Relaxed structures from a DFT study of Al at the coincidence interface of Mo(110) with N-terminated TiN(111)

They can include metastable forms and reference structures, such as a clean host or a free molecule. Learned potentials proposed many of the starting structures, and made any amorphous part.

A slab (AlMo83N52Ti39), relaxed in r2SCAN with the first 40 atoms held:
175
Lattice="7.2762 2.5725 0 -1.819 12.8626 0 0 0 32.88" pbc="T T F"
Ti 1.447 0.794 12.41
Ti 2.827 3.326 12.444
Ti 5.783 3.336 12.438
Ti 1.125 11.125 12.406
Ti 4.052 11.103 12.439
Ti 2.544 13.684 12.387
Ti 5.472 13.695 12.376
Ti -0.108 3.313 12.483
Ti 4.223 5.902 12.506
Ti -0.28 8.522 12.495
Ti 5.615 8.504 12.55
Ti 1.272 5.947 12.568
Ti 2.655 8.497 12.605
N 1.364 2.379 13.618
N 4.292 2.438 13.577
N 1.12 12.862 13.637
N 5.439 15.36 13.578
N 2.763 4.922 13.72
N 5.657 4.893 13.733
N -0.326 10.363 13.742
N 4.077 12.933 13.737
N -0.099 4.889 13.768
N 4.308 7.502 13.803
N 2.532 10.395 13.789
N 5.403 10.395 13.829
N 1.118 7.726 13.937
Mo 1.327 3.854 15.044
Mo 4.039 3.883 15.068
Mo 5.771 6.43 15.09
Mo 2.882 6.502 15.072
Mo 1.113 11.383 15.127
Mo 5.624 13.909 15.115
Mo 2.06 1.147 15.241
Mo 6.667 3.719 15.226
Mo -0.511 8.806 15.199
Mo 3.935 11.397 15.161
Mo 2.918 13.994 15.183
Mo 0.17 6.25 15.302
Mo 4.79 8.903 15.285
Mo 2.164 9.014 15.379
Al -0.127 3.403 5.603
N 1.279 2.587 6.439
N 4.298 2.532 6.484
N -0.157 4.988 6.5
N 5.783 5.14 6.47
N -0.301 10.198 6.526
N 2.634 10.199 6.55
N 1.083 12.807 6.491
N 4.035 12.775 6.508
N 5.427 15.381 6.545
N 2.772 5.088 6.6
N 1.23 7.623 6.566
N 4.192 7.64 6.624
N 5.583 10.19 6.556
Ti 2.829 1.64 7.247
Ti 4.273 4.212 7.306
Ti -0.368 11.896 7.313
Ti 2.553 11.919 7.308
Ti 5.503 11.915 7.335
Ti 3.941 14.461 7.302
Ti -0.235 6.784 7.356
Ti 2.694 6.817 7.418
Ti 1.159 9.349 7.363
Ti 4.094 9.382 7.395
Ti -0.08 1.521 7.497
Ti 1.41 4.279 7.579
Ti 5.561 6.855 7.577
N 1.431 0.817 8.773
N 2.827 3.374 8.804
N 5.757 3.389 8.792
N 1.147 11.063 8.816
N 4.088 11.05 8.846
N 5.491 13.633 8.803
N 2.549 13.657 8.768
N -0.106 3.379 8.919
N 1.286 5.93 8.875
N 4.237 5.938 8.885
N -0.248 8.477 8.859
N 2.687 8.49 8.897
N 5.642 8.491 8.883
Ti 1.381 2.491 10.011
Ti 4.318 2.507 9.959
Ti 5.721 5.072 10.04
Ti -0.312 10.192 9.99
Ti 2.631 10.199 10.031
Ti 1.096 12.786 9.955
Ti 4.026 12.774 9.966
Ti 5.444 15.333 9.989
Ti -0.158 5.069 10.117
Ti 2.796 5.091 10.071
Ti 1.242 7.625 10.095
Ti 4.165 7.658 10.126
Ti 5.586 10.194 10.058
N -0.06 1.629 11.211
N 2.882 1.638 11.178
N 4.277 4.202 11.243
N -0.342 11.928 11.178
N 2.585 11.936 11.201
N 5.521 11.934 11.237
N 3.99 14.499 11.172
N 1.336 4.212 11.29
N -0.214 6.788 11.338
N 5.669 6.779 11.316
N 1.19 9.358 11.291
N 4.114 9.361 11.335
N 2.724 6.789 11.352
Mo 2.981 2.505 17.337
Mo 5.728 2.487 17.34
Mo 0.258 2.51 17.375
Mo 2.098 5.073 17.389
Mo 4.806 5.091 17.383
Mo -0.623 12.755 17.373
Mo 2.094 12.762 17.407
Mo 4.815 12.762 17.418
Mo -0.647 5.048 17.469
Mo 1.176 7.622 17.495
Mo 3.908 7.618 17.485
Mo 0.255 10.207 17.454
Mo 3 10.228 17.52
Mo 5.719 10.215 17.493
Mo 2.083 1.206 19.626
Mo 1.2 3.771 19.638
Mo 3.923 3.774 19.626
Mo 6.642 3.777 19.618
Mo 2.977 14.07 19.646
Mo 0.275 6.336 19.682
Mo 3.008 6.34 19.664
Mo 5.739 6.335 19.655
Mo -0.659 8.915 19.678
Mo 2.079 8.92 19.695
Mo 4.817 8.91 19.697
Mo -1.579 11.501 19.653
Mo 1.145 11.499 19.663
Mo 3.882 11.502 19.679
Mo 0.26 2.483 21.862
Mo 2.983 2.488 21.877
Mo 5.709 2.482 21.883
Mo 2.092 5.045 21.887
Mo -0.637 5.055 21.89
Mo 4.814 5.055 21.866
Mo 1.181 7.628 21.895
Mo 3.909 7.628 21.898
Mo 0.267 10.218 21.884
Mo 2.995 10.208 21.888
Mo 5.723 10.216 21.902
Mo -0.653 12.787 21.865
Mo 2.085 12.804 21.882
Mo 4.815 12.79 21.886
Mo 2.105 1.187 24.102
Mo 1.193 3.777 24.11
Mo 3.938 3.762 24.127
Mo 6.641 3.79 24.051
Mo 0.269 6.345 24.139
Mo 3.003 6.345 24.14
Mo 5.745 6.345 24.149
Mo -0.661 8.916 24.116
Mo 4.808 8.915 24.144
Mo -1.577 11.524 24.122
Mo 1.159 11.485 24.061
Mo 3.866 11.51 24.134
Mo 2.993 14.068 24.146
Mo 2.066 8.92 24.156
Mo 0.356 2.433 26.23
Mo 3.066 2.571 26.188
Mo 2.113 5.063 26.235
Mo 4.877 5.051 26.211
Mo 2.928 10.217 26.215
Mo 5.694 10.2 26.236
Mo 0.167 10.253 26.236
Mo 4.741 12.682 26.201
Mo -0.633 5.049 26.26
Mo 1.17 7.641 26.258
Mo 3.908 7.631 26.258
Mo 0.593 12.754 26.401
Mo 5.359 15.376 26.407

A slab (AlMo82N52Ti39), relaxed in r2SCAN with the first 40 atoms held:
174
Lattice="7.2762 2.5725 0 -1.819 12.8626 0 0 0 32.88" pbc="T T F"
Ti 1.447 0.794 12.41
Ti 2.827 3.326 12.444
Ti 5.783 3.336 12.438
Ti 1.125 11.125 12.406
Ti 4.052 11.103 12.439
Ti 2.544 13.684 12.387
Ti 5.472 13.695 12.376
Ti -0.108 3.313 12.483
Ti 4.223 5.902 12.506
Ti -0.28 8.522 12.495
Ti 5.615 8.504 12.55
Ti 1.272 5.947 12.568
Ti 2.655 8.497 12.605
N 1.364 2.379 13.618
N 4.292 2.438 13.577
N 1.12 12.862 13.637
N 5.439 15.36 13.578
N 2.763 4.922 13.72
N 5.657 4.893 13.733
N -0.326 10.363 13.742
N 4.077 12.933 13.737
N -0.099 4.889 13.768
N 4.308 7.502 13.803
N 2.532 10.395 13.789
N 5.403 10.395 13.829
N 1.118 7.726 13.937
Mo 1.327 3.854 15.044
Mo 4.039 3.883 15.068
Mo 5.771 6.43 15.09
Mo 2.882 6.502 15.072
Mo 1.113 11.383 15.127
Mo 5.624 13.909 15.115
Mo 2.06 1.147 15.241
Mo 6.667 3.719 15.226
Mo -0.511 8.806 15.199
Mo 3.935 11.397 15.161
Mo 2.918 13.994 15.183
Mo 0.17 6.25 15.302
Mo 4.79 8.903 15.285
Mo 2.164 9.014 15.379
N 1.363 2.516 6.519
N 4.303 2.508 6.507
N 5.699 5.094 6.538
N -0.302 10.194 6.533
N 1.09 12.778 6.503
N 4.033 12.771 6.515
N 5.425 15.36 6.5
N -0.176 5.085 6.577
N 2.761 5.092 6.558
N 1.231 7.635 6.587
N 4.165 7.645 6.587
N 2.636 10.193 6.555
N 5.572 10.198 6.574
Ti -0.104 1.63 7.283
Ti 2.834 1.625 7.273
Ti 1.299 4.21 7.33
Ti 4.235 4.208 7.304
Ti -0.384 11.911 7.28
Ti 2.557 11.912 7.297
Ti 5.499 11.915 7.321
Ti 3.953 14.485 7.273
Ti -0.234 6.781 7.384
Ti 2.703 6.784 7.378
Ti 5.639 6.786 7.36
Ti 1.163 9.346 7.35
Ti 4.104 9.349 7.372
N 1.432 0.797 8.807
N 2.82 3.378 8.849
N 5.766 3.375 8.823
N 1.159 11.055 8.845
N 2.554 13.647 8.806
N 5.497 13.635 8.82
N -0.117 3.372 8.877
N 1.287 5.933 8.917
N 4.218 5.938 8.901
N -0.246 8.485 8.899
N 2.691 8.492 8.92
N 5.625 8.498 8.921
N 4.093 11.053 8.873
Ti 1.372 2.464 9.945
Ti 5.439 15.339 9.95
Ti 4.321 2.474 9.951
Ti 5.705 5.048 9.968
Ti 2.76 5.055 10.002
Ti -0.303 10.201 9.985
Ti 2.642 10.196 10.017
Ti 5.591 10.205 10.049
Ti 1.105 12.768 9.954
Ti 4.034 12.773 9.964
Ti -0.168 5.066 10.06
Ti 1.249 7.634 10.095
Ti 4.176 7.643 10.088
N -0.066 1.634 11.197
N 2.874 1.64 11.173
N 4.272 4.204 11.226
N -0.345 11.935 11.176
N 2.589 11.936 11.207
N 5.526 11.935 11.243
N 3.993 14.505 11.169
N 1.329 4.203 11.272
N -0.211 6.778 11.333
N 2.728 6.773 11.337
N 5.67 6.77 11.3
N 1.194 9.359 11.294
N 4.12 9.353 11.33
Mo 2.981 2.508 17.34
Mo 5.727 2.492 17.338
Mo 0.259 2.514 17.376
Mo 2.1 5.073 17.386
Mo 4.806 5.095 17.384
Mo -0.626 12.757 17.376
Mo 2.092 12.765 17.406
Mo 4.814 12.764 17.418
Mo -0.647 5.051 17.47
Mo 1.173 7.625 17.494
Mo 3.907 7.62 17.484
Mo 0.253 10.21 17.452
Mo 2.996 10.231 17.518
Mo 5.716 10.219 17.49
Mo 2.082 1.21 19.625
Mo 1.197 3.774 19.637
Mo 3.921 3.778 19.625
Mo 6.639 3.781 19.62
Mo -1.582 11.511 19.648
Mo 2.975 14.07 19.648
Mo 0.271 6.335 19.675
Mo 3.001 6.348 19.666
Mo 5.735 6.339 19.654
Mo -0.662 8.921 19.68
Mo 2.073 8.926 19.698
Mo 4.813 8.915 19.695
Mo 1.141 11.504 19.665
Mo 3.878 11.506 19.681
Mo 0.258 2.488 21.855
Mo 2.978 2.492 21.877
Mo 5.701 2.484 21.886
Mo -0.644 5.069 21.896
Mo 2.087 5.054 21.887
Mo 4.807 5.061 21.863
Mo 1.173 7.634 21.897
Mo 3.906 7.633 21.892
Mo 0.258 10.229 21.891
Mo 2.988 10.213 21.871
Mo 5.724 10.217 21.891
Mo -0.653 12.789 21.875
Mo 2.073 12.809 21.886
Mo 4.809 12.796 21.882
Mo 6.632 3.806 24.049
Mo 2.099 1.201 24.103
Mo 1.185 3.786 24.098
Mo 3.927 3.771 24.134
Mo 0.264 6.361 24.149
Mo 2.995 6.353 24.133
Mo 5.743 6.351 24.138
Mo -0.682 8.922 24.108
Mo 2.044 8.912 24.121
Mo -1.586 11.541 24.125
Mo 1.182 11.469 24.105
Mo 3.87 11.515 24.083
Mo 2.988 14.09 24.14
Mo 4.77 8.937 24.156
Mo 0.315 2.443 26.224
Mo 3.004 2.587 26.193
Mo -0.601 5.057 26.244
Mo 2.105 5.066 26.24
Mo 4.844 5.062 26.214
Mo 3.952 7.619 26.246
Mo 0.015 10.231 26.223
Mo 5.655 10.209 26.223
Mo 4.685 12.617 26.212
Mo 1.214 7.702 26.257
Al 2.821 10.268 26.387
Mo 0.499 12.735 26.403
Mo 5.295 15.356 26.401

A slab (AlMo82N52Ti39), relaxed in r2SCAN with the first 40 atoms held:
174
Lattice="7.2762 2.5725 0 -1.819 12.8626 0 0 0 32.88" pbc="T T F"
Ti 1.447 0.794 12.41
Ti 2.827 3.326 12.444
Ti 5.783 3.336 12.438
Ti 1.125 11.125 12.406
Ti 4.052 11.103 12.439
Ti 2.544 13.684 12.387
Ti 5.472 13.695 12.376
Ti -0.108 3.313 12.483
Ti 4.223 5.902 12.506
Ti -0.28 8.522 12.495
Ti 5.615 8.504 12.55
Ti 1.272 5.947 12.568
Ti 2.655 8.497 12.605
N 1.364 2.379 13.618
N 4.292 2.438 13.577
N 1.12 12.862 13.637
N 5.439 15.36 13.578
N 2.763 4.922 13.72
N 5.657 4.893 13.733
N -0.326 10.363 13.742
N 4.077 12.933 13.737
N -0.099 4.889 13.768
N 4.308 7.502 13.803
N 2.532 10.395 13.789
N 5.403 10.395 13.829
N 1.118 7.726 13.937
Mo 1.327 3.854 15.044
Mo 4.039 3.883 15.068
Mo 5.771 6.43 15.09
Mo 2.882 6.502 15.072
Mo 1.113 11.383 15.127
Mo 5.624 13.909 15.115
Mo 2.06 1.147 15.241
Mo 6.667 3.719 15.226
Mo -0.511 8.806 15.199
Mo 3.935 11.397 15.161
Mo 2.918 13.994 15.183
Mo 0.17 6.25 15.302
Mo 4.79 8.903 15.285
Mo 2.164 9.014 15.379
N 1.363 2.516 6.519
N 4.303 2.508 6.507
N 5.698 5.094 6.538
N -0.303 10.194 6.533
N 1.09 12.778 6.503
N 4.032 12.771 6.515
N 5.425 15.36 6.5
N -0.176 5.085 6.577
N 2.76 5.092 6.558
N 1.231 7.635 6.587
N 4.165 7.645 6.587
N 2.636 10.193 6.555
N 5.572 10.198 6.574
Ti -0.104 1.63 7.282
Ti 2.834 1.625 7.273
Ti 1.299 4.21 7.331
Ti 4.235 4.208 7.304
Ti -0.384 11.911 7.28
Ti 2.557 11.912 7.297
Ti 5.499 11.915 7.321
Ti 3.953 14.485 7.273
Ti -0.235 6.781 7.385
Ti 2.702 6.784 7.379
Ti 5.639 6.786 7.359
Ti 1.163 9.346 7.35
Ti 4.104 9.349 7.372
N 1.431 0.797 8.807
N 2.82 3.378 8.849
N 5.766 3.375 8.823
N 1.159 11.055 8.845
N 2.554 13.647 8.806
N 5.497 13.635 8.82
N -0.118 3.372 8.877
N 1.287 5.933 8.917
N 4.218 5.938 8.901
N -0.246 8.485 8.899
N 2.691 8.491 8.92
N 5.625 8.498 8.921
N 4.093 11.053 8.874
Ti 1.372 2.464 9.946
Ti 5.439 15.339 9.949
Ti 4.321 2.474 9.95
Ti 5.705 5.048 9.968
Ti 2.761 5.055 10.002
Ti -0.303 10.201 9.984
Ti 2.642 10.196 10.018
Ti 1.105 12.768 9.954
Ti 4.034 12.773 9.964
Ti -0.167 5.066 10.06
Ti 1.248 7.634 10.095
Ti 4.177 7.643 10.088
Ti 5.591 10.205 10.05
N -0.066 1.634 11.197
N 2.874 1.64 11.173
N 4.273 4.204 11.226
N -0.345 11.934 11.176
N 2.589 11.936 11.207
N 5.525 11.936 11.243
N 3.993 14.505 11.169
N 1.329 4.204 11.273
N -0.211 6.778 11.333
N 2.729 6.773 11.337
N 5.67 6.769 11.3
N 1.194 9.359 11.295
N 4.12 9.353 11.33
Mo 2.982 2.509 17.34
Mo 5.73 2.488 17.34
Mo 0.259 2.511 17.376
Mo 2.1 5.075 17.383
Mo 4.807 5.092 17.381
Mo -0.622 12.755 17.379
Mo 2.091 12.762 17.407
Mo 4.813 12.762 17.42
Mo -0.647 5.048 17.473
Mo 1.179 7.627 17.498
Mo 3.909 7.619 17.479
Mo 0.25 10.208 17.453
Mo 2.999 10.231 17.52
Mo 5.721 10.215 17.489
Mo 2.085 1.205 19.625
Mo 1.2 3.766 19.641
Mo 3.926 3.773 19.62
Mo 6.642 3.778 19.614
Mo 5.738 6.337 19.648
Mo 2.979 14.067 19.648
Mo 0.276 6.337 19.676
Mo 3.008 6.339 19.664
Mo -0.66 8.925 19.68
Mo 2.074 8.924 19.693
Mo 4.814 8.92 19.702
Mo -1.577 11.5 19.658
Mo 1.151 11.502 19.672
Mo 3.881 11.5 19.667
Mo 0.265 2.481 21.86
Mo 2.992 2.49 21.873
Mo 5.71 2.486 21.889
Mo 2.093 5.048 21.871
Mo 4.824 5.047 21.877
Mo -0.634 5.053 21.875
Mo 1.181 7.634 21.891
Mo 3.908 7.628 21.878
Mo 0.274 10.229 21.904
Mo 2.991 10.226 21.91
Mo 5.722 10.217 21.891
Mo -0.652 12.792 21.867
Mo 2.083 12.79 21.887
Mo 4.809 12.789 21.893
Mo 2.111 1.211 24.08
Mo 6.645 3.749 24.14
Mo 1.161 3.768 24.109
Mo 3.89 3.772 24.112
Mo 0.275 6.337 24.125
Mo 2.997 6.338 24.117
Mo 5.712 6.351 24.116
Mo -0.624 8.918 24.125
Mo 2.106 8.92 24.128
Mo 4.826 8.922 24.114
Mo -1.554 11.484 24.098
Mo 2.986 14.066 24.133
Mo 1.157 11.53 24.183
Mo 3.88 11.527 24.152
Mo 0.239 2.522 26.222
Mo 2.953 2.508 26.202
Mo 5.685 2.554 26.188
Mo 2.119 5.008 26.246
Mo 4.813 5.083 26.242
Mo 1.16 7.581 26.25
Mo 0.277 10.091 26.182
Mo 3.047 10.146 26.225
Mo 5.689 10.185 26.232
Mo 4.916 12.88 26.197
Mo -0.651 5.074 26.252
Mo 3.883 7.642 26.256
Al -0.629 12.781 26.318

A slab (Mo83N52Ti39), relaxed in r2SCAN with the first 40 atoms held:
174
Lattice="7.2762 2.5725 0 -1.819 12.8626 0 0 0 32.88" pbc="T T F"
Ti 1.447 0.794 12.41
Ti 2.827 3.326 12.444
Ti 5.783 3.336 12.438
Ti 1.125 11.125 12.406
Ti 4.052 11.103 12.439
Ti 2.544 13.684 12.387
Ti 5.472 13.695 12.376
Ti -0.108 3.313 12.483
Ti 4.223 5.902 12.506
Ti -0.28 8.522 12.495
Ti 5.615 8.504 12.55
Ti 1.272 5.947 12.568
Ti 2.655 8.497 12.605
N 1.364 2.379 13.618
N 4.292 2.438 13.577
N 1.12 12.862 13.637
N 5.439 15.36 13.578
N 2.763 4.922 13.72
N 5.657 4.893 13.733
N -0.326 10.363 13.742
N 4.077 12.933 13.737
N -0.099 4.889 13.768
N 4.308 7.502 13.803
N 2.532 10.395 13.789
N 5.403 10.395 13.829
N 1.118 7.726 13.937
Mo 1.327 3.854 15.044
Mo 4.039 3.883 15.068
Mo 5.771 6.43 15.09
Mo 2.882 6.502 15.072
Mo 1.113 11.383 15.127
Mo 5.624 13.909 15.115
Mo 2.06 1.147 15.241
Mo 6.667 3.719 15.226
Mo -0.511 8.806 15.199
Mo 3.935 11.397 15.161
Mo 2.918 13.994 15.183
Mo 0.17 6.25 15.302
Mo 4.79 8.903 15.285
Mo 2.164 9.014 15.379
N 1.363 2.517 6.519
N 4.303 2.508 6.507
N 5.698 5.094 6.538
N -0.303 10.194 6.533
N 1.09 12.778 6.503
N 4.032 12.771 6.515
N 5.425 15.36 6.5
N -0.176 5.085 6.577
N 2.76 5.092 6.558
N 1.231 7.635 6.587
N 4.165 7.645 6.587
N 2.636 10.193 6.555
N 5.572 10.198 6.574
Ti -0.105 1.63 7.283
Ti 2.834 1.625 7.273
Ti 1.299 4.21 7.331
Ti 4.235 4.208 7.304
Ti -0.384 11.911 7.28
Ti 2.557 11.912 7.297
Ti 5.498 11.915 7.321
Ti 3.952 14.485 7.273
Ti -0.235 6.782 7.384
Ti 2.702 6.784 7.379
Ti 5.639 6.787 7.36
Ti 1.163 9.346 7.35
Ti 4.104 9.35 7.372
N 1.431 0.797 8.807
N 2.82 3.378 8.849
N 5.766 3.375 8.823
N 1.159 11.055 8.845
N 2.554 13.647 8.806
N 5.497 13.635 8.82
N -0.118 3.372 8.877
N 1.287 5.933 8.917
N 4.218 5.938 8.901
N -0.246 8.485 8.899
N 2.691 8.492 8.92
N 5.625 8.498 8.921
N 4.093 11.053 8.874
Ti 1.372 2.464 9.946
Ti 5.439 15.339 9.949
Ti 4.321 2.475 9.951
Ti 5.705 5.049 9.968
Ti 2.761 5.056 10.002
Ti -0.304 10.202 9.984
Ti 2.642 10.196 10.017
Ti 5.59 10.205 10.05
Ti 1.106 12.769 9.954
Ti 4.034 12.773 9.964
Ti -0.167 5.067 10.06
Ti 1.248 7.635 10.095
Ti 4.177 7.643 10.088
N -0.066 1.634 11.197
N 2.874 1.64 11.174
N 4.272 4.204 11.227
N -0.345 11.934 11.176
N 2.589 11.936 11.207
N 5.525 11.936 11.243
N 3.993 14.505 11.169
N 1.329 4.203 11.272
N -0.211 6.778 11.333
N 2.729 6.773 11.337
N 5.67 6.769 11.3
N 1.194 9.359 11.295
N 4.12 9.353 11.33
Mo 2.981 2.51 17.341
Mo 5.73 2.491 17.343
Mo 0.259 2.512 17.377
Mo 2.101 5.075 17.386
Mo 4.809 5.094 17.379
Mo -0.623 12.755 17.376
Mo 2.093 12.763 17.409
Mo 4.813 12.763 17.418
Mo -0.646 5.049 17.471
Mo 1.179 7.625 17.494
Mo 3.91 7.621 17.481
Mo 0.251 10.209 17.452
Mo 2.997 10.23 17.518
Mo 5.72 10.217 17.492
Mo 2.084 1.209 19.62
Mo 1.198 3.769 19.642
Mo 3.925 3.773 19.626
Mo 6.643 3.779 19.614
Mo 2.977 14.072 19.64
Mo 0.277 6.339 19.678
Mo 3.008 6.34 19.666
Mo 5.738 6.338 19.653
Mo -0.658 8.922 19.674
Mo 2.074 8.927 19.694
Mo 4.816 8.919 19.699
Mo -1.577 11.503 19.654
Mo 1.149 11.505 19.669
Mo 3.885 11.507 19.674
Mo 0.273 2.485 21.868
Mo 2.994 2.494 21.875
Mo 5.714 2.49 21.889
Mo -0.632 5.058 21.883
Mo 2.098 5.056 21.875
Mo 4.824 5.056 21.873
Mo 1.178 7.636 21.895
Mo 3.91 7.633 21.887
Mo 0.266 10.23 21.902
Mo 2.99 10.216 21.896
Mo 5.724 10.218 21.891
Mo -0.654 12.793 21.878
Mo 2.075 12.798 21.885
Mo 4.806 12.792 21.883
Mo 2.11 1.195 24.124
Mo 1.177 3.773 24.111
Mo 3.903 3.778 24.128
Mo 6.632 3.777 24.113
Mo 0.278 6.345 24.129
Mo 3.001 6.348 24.128
Mo 5.724 6.355 24.126
Mo -0.647 8.931 24.123
Mo 2.087 8.926 24.136
Mo 4.82 8.928 24.118
Mo -1.556 11.502 24.122
Mo 1.169 11.506 24.134
Mo 3.873 11.519 24.133
Mo 2.994 14.069 24.125
Mo 0.305 2.507 26.236
Mo 5.786 2.53 26.207
Mo 2.982 2.552 26.218
Mo -0.636 5.065 26.243
Mo 4.844 5.081 26.246
Mo 1.156 7.63 26.245
Mo 0.2 10.183 26.211
Mo 3.012 10.157 26.223
Mo 5.69 10.205 26.237
Mo -0.681 12.788 26.211
Mo 4.843 12.779 26.215
Mo 2.124 5.048 26.253
Mo 3.881 7.66 26.253

A slab (AlMo83N52Ti39), relaxed in r2SCAN with the first 40 atoms held:
175
Lattice="7.2762 2.5725 0 -1.819 12.8626 0 0 0 32.88" pbc="T T F"
Ti 1.447 0.794 12.41
Ti 2.827 3.326 12.444
Ti 5.783 3.336 12.438
Ti 1.125 11.125 12.406
Ti 4.052 11.103 12.439
Ti 2.544 13.684 12.387
Ti 5.472 13.695 12.376
Ti -0.108 3.313 12.483
Ti 4.223 5.902 12.506
Ti -0.28 8.522 12.495
Ti 5.615 8.504 12.55
Ti 1.272 5.947 12.568
Ti 2.655 8.497 12.605
N 1.364 2.379 13.618
N 4.292 2.438 13.577
N 1.12 12.862 13.637
N 5.439 15.36 13.578
N 2.763 4.922 13.72
N 5.657 4.893 13.733
N -0.326 10.363 13.742
N 4.077 12.933 13.737
N -0.099 4.889 13.768
N 4.308 7.502 13.803
N 2.532 10.395 13.789
N 5.403 10.395 13.829
N 1.118 7.726 13.937
Mo 1.327 3.854 15.044
Mo 4.039 3.883 15.068
Mo 5.771 6.43 15.09
Mo 2.882 6.502 15.072
Mo 1.113 11.383 15.127
Mo 5.624 13.909 15.115
Mo 2.06 1.147 15.241
Mo 6.667 3.719 15.226
Mo -0.511 8.806 15.199
Mo 3.935 11.397 15.161
Mo 2.918 13.994 15.183
Mo 0.17 6.25 15.302
Mo 4.79 8.903 15.285
Mo 2.164 9.014 15.379
Al 5.757 3.384 5.571
N 4.387 2.556 6.441
N 7.162 2.572 6.418
N 5.723 4.984 6.455
N -0.309 10.221 6.519
N 2.638 10.195 6.548
N 1.088 12.801 6.48
N 1.378 2.514 6.561
N -0.178 5.07 6.553
N 2.789 5.086 6.594
N 1.229 7.638 6.581
N 4.177 7.635 6.567
N 5.574 10.2 6.565
N 4.034 12.792 6.559
Ti -0.39 11.928 7.243
Ti 2.874 1.632 7.282
Ti 5.64 6.778 7.324
Ti 2.545 11.887 7.323
Ti 1.292 4.24 7.371
Ti -0.239 6.781 7.394
Ti 2.695 6.815 7.404
Ti 1.159 9.35 7.36
Ti 4.109 9.347 7.383
Ti 5.515 11.898 7.352
Ti 0.01 1.697 7.538
Ti 4.157 4.277 7.525
Ti 3.98 14.377 7.495
N 1.435 0.792 8.764
N -0.115 3.364 8.834
N 2.839 3.371 8.831
N 1.154 11.067 8.81
N 2.541 13.662 8.778
N 5.491 13.659 8.784
N 5.778 3.38 8.866
N 1.283 5.928 8.892
N 4.236 5.925 8.861
N -0.258 8.493 8.866
N 2.688 8.486 8.887
N 5.623 8.487 8.881
N 4.087 11.052 8.856
Ti 1.409 2.509 10.015
Ti 4.335 2.503 10.01
Ti 5.715 5.058 10.037
Ti -0.319 10.212 9.986
Ti 2.632 10.192 10.023
Ti 1.104 12.792 9.953
Ti 4.036 12.757 10.004
Ti 5.45 15.368 9.998
Ti -0.171 5.057 10.058
Ti 2.747 5.079 10.053
Ti 1.234 7.637 10.104
Ti 4.17 7.627 10.086
Ti 5.583 10.191 10.055
N -0.058 1.639 11.216
N 2.881 1.635 11.189
N 4.27 4.211 11.244
N -0.338 11.932 11.181
N 2.585 11.93 11.21
N 5.529 11.927 11.242
N 3.999 14.503 11.182
N 1.322 4.216 11.287
N -0.216 6.779 11.329
N 2.724 6.782 11.34
N 5.669 6.779 11.303
N 1.188 9.359 11.288
N 4.113 9.351 11.325
Mo 2.978 2.502 17.337
Mo 5.726 2.485 17.34
Mo 0.255 2.508 17.375
Mo 2.096 5.071 17.389
Mo 4.804 5.088 17.382
Mo -0.625 12.752 17.373
Mo 2.092 12.76 17.407
Mo 4.814 12.759 17.417
Mo -0.649 5.045 17.469
Mo 1.174 7.62 17.496
Mo 3.905 7.615 17.485
Mo 0.253 10.204 17.453
Mo 2.998 10.226 17.52
Mo 5.717 10.213 17.492
Mo 2.079 1.201 19.626
Mo 1.196 3.765 19.637
Mo 3.919 3.769 19.625
Mo 6.638 3.771 19.618
Mo 2.973 14.064 19.645
Mo 0.27 6.331 19.682
Mo 3.004 6.335 19.663
Mo 5.736 6.33 19.655
Mo -0.664 8.911 19.678
Mo 2.074 8.915 19.695
Mo 4.812 8.905 19.697
Mo -1.583 11.496 19.652
Mo 1.141 11.493 19.663
Mo 3.878 11.496 19.679
Mo 0.255 2.476 21.861
Mo 2.977 2.48 21.876
Mo 5.704 2.474 21.882
Mo -0.643 5.047 21.89
Mo 2.087 5.037 21.887
Mo 4.808 5.046 21.865
Mo 1.175 7.62 21.895
Mo 3.903 7.62 21.897
Mo 0.261 10.21 21.884
Mo 2.989 10.2 21.888
Mo 5.717 10.208 21.902
Mo -0.658 12.779 21.865
Mo 2.08 12.796 21.882
Mo 4.81 12.783 21.887
Mo 2.099 1.179 24.1
Mo 1.185 3.768 24.11
Mo 3.932 3.753 24.126
Mo 6.634 3.781 24.051
Mo 0.262 6.336 24.139
Mo 2.996 6.336 24.139
Mo 5.738 6.336 24.149
Mo -0.668 8.907 24.116
Mo 4.801 8.906 24.144
Mo -1.583 11.516 24.123
Mo 1.153 11.477 24.061
Mo 3.859 11.501 24.133
Mo 2.987 14.059 24.147
Mo 2.058 8.911 24.155
Mo 0.348 2.421 26.229
Mo 3.057 2.559 26.186
Mo 4.87 5.042 26.21
Mo 2.105 5.053 26.234
Mo 0.158 10.242 26.238
Mo 2.922 10.207 26.216
Mo 5.687 10.19 26.237
Mo 4.733 12.671 26.203
Mo -0.64 5.04 26.26
Mo 1.162 7.632 26.258
Mo 3.901 7.621 26.258
Mo 0.58 12.742 26.4
Mo 5.345 15.365 26.407
